Relaxed structures: P63/mmc GaS(0001) on P-3m1 Ge2Sb2Te5(0001)

4 cells of GaS(0001) on 3 of Ge2Sb2Te5(0001), with [2-1-10] along [1-100]; the film is strained by +2.7% and +2.7% in the plane and −1.4% along its normal. The learned potential PET-MAD placed the film on the substrate, for up to three pairs of terminations. DFT then relaxed up to 6 Å on each side of the interface, with the rest of the substrate held and the rest of the film rigid, and the same atoms of each slab alone.

The interface (24 Ga, 12 Ge, 24 S, 12 Sb and 30 Te atoms), relaxed in r2SCAN+rVV10:
102
Lattice="0 7.3495 0 -6.3649 -3.6748 0 0 0 69.12" pbc="T T F"
Te -4.24 -2.448 7.173
Te -6.362 1.227 7.173
Te -2.118 1.227 7.173
Sb -6.359 -3.671 8.879
Sb -4.238 0.004 8.879
Sb -2.116 3.679 8.879
Te -6.363 -1.223 10.895
Te -2.12 -1.223 10.895
Te -4.241 2.452 10.895
Ge -4.243 -2.45 12.555
Ge -2.122 1.225 12.555
Ge 0 4.9 12.555
Te -4.243 0 14.273
Te 0 0 14.273
Te -2.122 3.675 14.273
Ge -2.122 -1.225 15.992
Ge -4.243 2.45 15.992
Ge 0 2.45 15.992
Te -4.243 -2.45 17.651
Te -2.122 1.225 17.651
Te 0 4.9 17.651
Sb -4.243 0 19.681
Sb 0 0 19.681
Sb -2.122 3.675 19.681
Te -2.122 -1.225 21.383
Te -4.243 2.45 21.383
Te 0 2.45 21.383
Te -4.243 -2.45 24.494
Te -2.122 1.225 24.494
Te 0 4.9 24.494
Sb -4.243 0 26.196
Sb 0 0 26.196
Sb -2.122 3.675 26.196
Te -2.122 -1.225 28.226
Te -4.243 2.45 28.226
Te 0 2.45 28.226
Ge -4.243 -2.45 29.885
Ge -2.122 1.225 29.885
Ge 0 4.9 29.885
Te -4.243 0 31.604
Te 0 0 31.604
Te -2.122 3.675 31.604
Ge -2.122 -1.225 33.322
Ge -4.243 2.45 33.322
Ge 0 2.45 33.322
Te -4.236 -2.443 34.984
Te -2.131 1.23 34.991
Te -0.003 4.89 34.984
Sb -4.245 0.004 37.001
Sb -0.003 0 36.995
Sb -2.127 3.672 37
Te -2.104 -1.204 38.694
Te -0.009 2.422 38.693
Te -4.259 2.459 38.706
S -5.963 -0.262 42.202
S -2.778 1.554 42.174
S -5.975 3.401 42.166
S -2.797 5.221 42.197
Ga -4.918 -2.118 43.214
Ga -1.726 -0.282 43.207
Ga -4.9 1.576 43.209
Ga -1.726 3.39 43.216
Ga -1.725 -0.278 45.648
Ga -4.905 1.564 45.65
Ga -4.91 -2.116 45.652
Ga -1.725 3.395 45.653
S -5.969 -0.277 46.677
S -2.786 1.56 46.677
S -5.969 3.397 46.677
S -2.786 5.235 46.677
S -4.913 -2.11 49.802
S -1.73 -0.273 49.802
S -4.913 1.564 49.802
S -1.73 3.402 49.802
Ga -5.973 -0.272 50.834
Ga -2.791 1.565 50.834
Ga -5.973 3.402 50.834
Ga -2.791 5.24 50.834
Ga -5.973 -0.277 53.276
Ga -2.791 1.561 53.276
Ga -5.973 3.398 53.276
Ga -2.791 5.236 53.276
S -4.912 -2.114 54.308
S -1.73 -0.276 54.308
S -4.912 1.561 54.308
S -1.73 3.399 54.308
S -5.965 -0.274 57.431
S -2.783 1.564 57.431
S -5.965 3.401 57.431
S -2.783 5.239 57.431
Ga -4.904 -2.112 58.464
Ga -1.721 -0.275 58.464
Ga -4.904 1.562 58.464
Ga -1.721 3.4 58.464
Ga -4.91 -2.112 60.912
Ga -1.728 -0.275 60.912
Ga -4.91 1.562 60.912
Ga -1.728 3.4 60.912
S -5.97 -0.274 61.952
S -2.787 1.563 61.952
S -5.97 3.401 61.952
S -2.787 5.238 61.952

The strained slab of P63/mmc GaS(0001) alone (24 Ga and 24 S atoms), relaxed in r2SCAN+rVV10:
48
Lattice="0 7.3495 0 -6.3649 -3.6748 0 0 0 33.6" pbc="T T F"
S -5.966 -0.278 6.925
S -2.784 1.559 6.926
S -5.966 3.397 6.926
S -2.784 5.234 6.925
Ga -4.905 -2.115 7.954
Ga -1.723 -0.278 7.954
Ga -4.906 1.559 7.954
Ga -1.723 3.397 7.954
Ga -4.904 -2.114 10.395
Ga -1.721 -0.276 10.395
Ga -4.904 1.561 10.395
Ga -1.721 3.398 10.395
S -5.964 -0.276 11.423
S -2.782 1.562 11.423
S -5.964 3.399 11.423
S -2.782 5.236 11.423
S -4.909 -2.109 14.549
S -1.726 -0.272 14.549
S -4.909 1.566 14.549
S -1.726 3.403 14.549
Ga -5.969 -0.271 15.581
Ga -2.786 1.566 15.581
Ga -5.969 3.404 15.581
Ga -2.786 5.241 15.581
Ga -5.969 -0.275 18.023
Ga -2.787 1.562 18.023
Ga -5.969 3.4 18.023
Ga -2.787 5.237 18.023
S -4.908 -2.112 19.055
S -1.725 -0.275 19.055
S -4.908 1.563 19.055
S -1.725 3.4 19.055
S -5.961 -0.272 22.178
S -2.779 1.565 22.178
S -5.961 3.403 22.178
S -2.779 5.24 22.178
Ga -4.899 -2.111 23.211
Ga -1.717 -0.274 23.211
Ga -4.899 1.564 23.211
Ga -1.717 3.401 23.211
Ga -4.906 -2.111 25.658
Ga -1.723 -0.274 25.658
Ga -4.906 1.564 25.658
Ga -1.723 3.401 25.658
S -5.966 -0.273 26.698
S -2.783 1.565 26.698
S -5.966 3.402 26.698
S -2.783 5.239 26.698
